Relaxed structures: W2Al5

Films of W2Al5 with (100) faces were cut to different thicknesses. Each has the bulk's composition, and bare surfaces. The in-plane lattice was held at the bulk's, and all atoms relaxed.

W2Al5 (P4/mbm), relaxed in PBEsol:
{"group": "P4/mbm", "cell": {"a": 9.114, "c": 2.713}, "sites": [["Al", "2c", 0, 0.5, 0.5], ["Al", "8j", 0.0584, 0.2011, 0.5], ["W", "4g", 0.1796, 0.6796, 0]]}

W2Al5 (P4/mbm), relaxed in r2SCAN+D3(BJ)-ATM:
{"group": "P4/mbm", "cell": {"a": 9.102, "c": 2.715}, "sites": [["Al", "2c", 0, 0.5, 0.5], ["Al", "8j", 0.058, 0.2002, 0.5], ["W", "4g", 0.1795, 0.6795, 0]]}

The (100) surface of W2Al5 (P4/mbm), 4.6 Å film, relaxed in r2SCAN:
7
Lattice="9.1328 0 0 0 2.7217 0 0 0 16.6663" pbc="T T F"
Al 5.106 1.361 6.325
W 7.24 0 7.038
Al 2.951 1.361 7.726
Al 0 1.361 8.333
Al 6.181 1.361 8.94
W 1.892 0 9.628
Al 4.027 1.361 10.341

The (100) surface of W2Al5 (P4/mbm), 4.6 Å film, relaxed in PBEsol:
7
Lattice="9.1142 0 0 0 2.7132 0 0 0 16.6663" pbc="T T F"
Al 5.1 1.357 6.312
W 7.227 0 7.039
Al 2.951 1.357 7.726
Al 0 1.357 8.333
Al 6.163 1.357 8.941
W 1.887 0 9.627
Al 4.015 1.357 10.354

The (100) surface of W2Al5 (P4/mbm), 13.7 Å film, relaxed in r2SCAN:
21
Lattice="9.1328 0 0 0 2.7217 0 0 0 25.7808" pbc="T T F"
Al 5.04 1.361 6.52
W 7.266 0 6.819
Al 2.823 1.361 7.836
Al 0.071 1.361 8.059
Al 6.467 1.361 8.9
W 1.631 0 9.892
Al 3.986 1.361 10.275
Al 8.591 1.361 10.986
W 6.183 0 11.25
Al 1.791 1.361 12.35
Al 4.566 1.361 12.89
Al 7.342 1.361 13.431
W 2.95 0 14.531
Al 0.542 1.361 14.794
Al 5.147 1.361 15.506
W 7.502 0 15.889
Al 2.665 1.361 16.881
Al 9.062 1.361 17.722
Al 6.31 1.361 17.944
W 1.866 0 18.962
Al 4.093 1.361 19.26

The (100) surface of W2Al5 (P4/mbm), 13.7 Å film, relaxed in PBEsol:
21
Lattice="9.1142 0 0 0 2.7132 0 0 0 25.7808" pbc="T T F"
Al 5.033 1.357 6.534
W 7.261 0 6.831
Al 2.818 1.357 7.848
Al 0.071 1.357 8.084
Al 6.451 1.357 8.911
W 1.63 0 9.907
Al 3.986 1.357 10.272
Al 8.571 1.357 10.974
W 6.176 0 11.258
Al 1.791 1.357 12.352
Al 4.557 1.357 12.89
Al 7.323 1.357 13.429
W 2.938 0 14.523
Al 0.543 1.357 14.807
Al 5.128 1.357 15.509
W 7.484 0 15.874
Al 2.663 1.357 16.87
Al 9.043 1.357 17.697
Al 6.296 1.357 17.933
W 1.854 0 18.95
Al 4.081 1.357 19.247

The (100) surface of W2Al5 (P4/mbm), 18.2 Å film, relaxed in r2SCAN:
28
Lattice="9.1328 0 0 0 2.7217 0 0 0 30.338" pbc="T T F"
Al 5.048 1.361 6.511
W 7.269 0 6.826
Al 2.846 1.361 7.845
Al 0.081 1.361 8.054
Al 6.473 1.361 8.905
W 1.648 0 9.88
Al 3.995 1.361 10.302
Al 8.606 1.361 10.979
W 6.189 0 11.26
Al 1.81 1.361 12.334
Al 4.587 1.361 12.947
Al 7.34 1.361 13.394
W 2.934 0 14.551
Al 0.538 1.361 14.687
Al 5.105 1.361 15.651
W 7.501 0 15.787
Al 2.774 1.361 16.944
Al 0.02 1.361 17.391
Al 6.377 1.361 18.004
W 1.622 0 19.078
Al 4.039 1.361 19.359
Al 8.561 1.361 20.036
W 6.215 0 20.458
Al 1.907 1.361 21.433
Al 4.647 1.361 22.284
Al 7.412 1.361 22.493
W 2.703 0 23.512
Al 0.481 1.361 23.827

The (100) surface of W2Al5 (P4/mbm), 18.2 Å film, relaxed in PBEsol:
28
Lattice="9.1142 0 0 0 2.7132 0 0 0 30.338" pbc="T T F"
Al 5.04 1.357 6.53
W 7.263 0 6.842
Al 2.839 1.357 7.861
Al 0.082 1.357 8.083
Al 6.452 1.357 8.918
W 1.642 0 9.903
Al 3.993 1.357 10.296
Al 8.582 1.357 10.97
W 6.182 0 11.269
Al 1.81 1.357 12.34
Al 4.574 1.357 12.942
Al 7.318 1.357 13.4
W 2.925 0 14.549
Al 0.539 1.357 14.703
Al 5.096 1.357 15.635
W 7.482 0 15.789
Al 2.761 1.357 16.938
Al 0.017 1.357 17.396
Al 6.367 1.357 17.998
W 1.625 0 19.068
Al 4.025 1.357 19.368
Al 8.55 1.357 20.042
W 6.199 0 20.435
Al 1.895 1.357 21.42
Al 4.639 1.357 22.255
Al 7.396 1.357 22.477
W 2.706 0 23.496
Al 0.483 1.357 23.808

The (100) surface of W2Al5 (P4/mbm), 18.2 Å film, relaxed in r2SCAN+D3(BJ)-ATM:
28
Lattice="9.1017 0 0 0 2.7151 0 0 0 30.338" pbc="T T F"
Al 5.027 1.358 6.535
W 7.249 0 6.843
Al 2.834 1.358 7.867
Al 0.081 1.358 8.081
Al 6.449 1.358 8.922
W 1.643 0 9.901
Al 3.983 1.358 10.314
Al 8.576 1.358 10.993
W 6.169 0 11.271
Al 1.804 1.358 12.345
Al 4.572 1.358 12.954
Al 7.317 1.358 13.399
W 2.922 0 14.552
Al 0.535 1.358 14.689
Al 5.086 1.358 15.649
W 7.473 0 15.786
Al 2.766 1.358 16.939
Al 0.022 1.358 17.384
Al 6.355 1.358 17.993
W 1.618 0 19.067
Al 4.025 1.358 19.345
Al 8.534 1.358 20.024
W 6.194 0 20.437
Al 1.898 1.358 21.416
Al 4.632 1.358 22.257
Al 7.385 1.358 22.471
W 2.698 0 23.495
Al 0.477 1.358 23.803
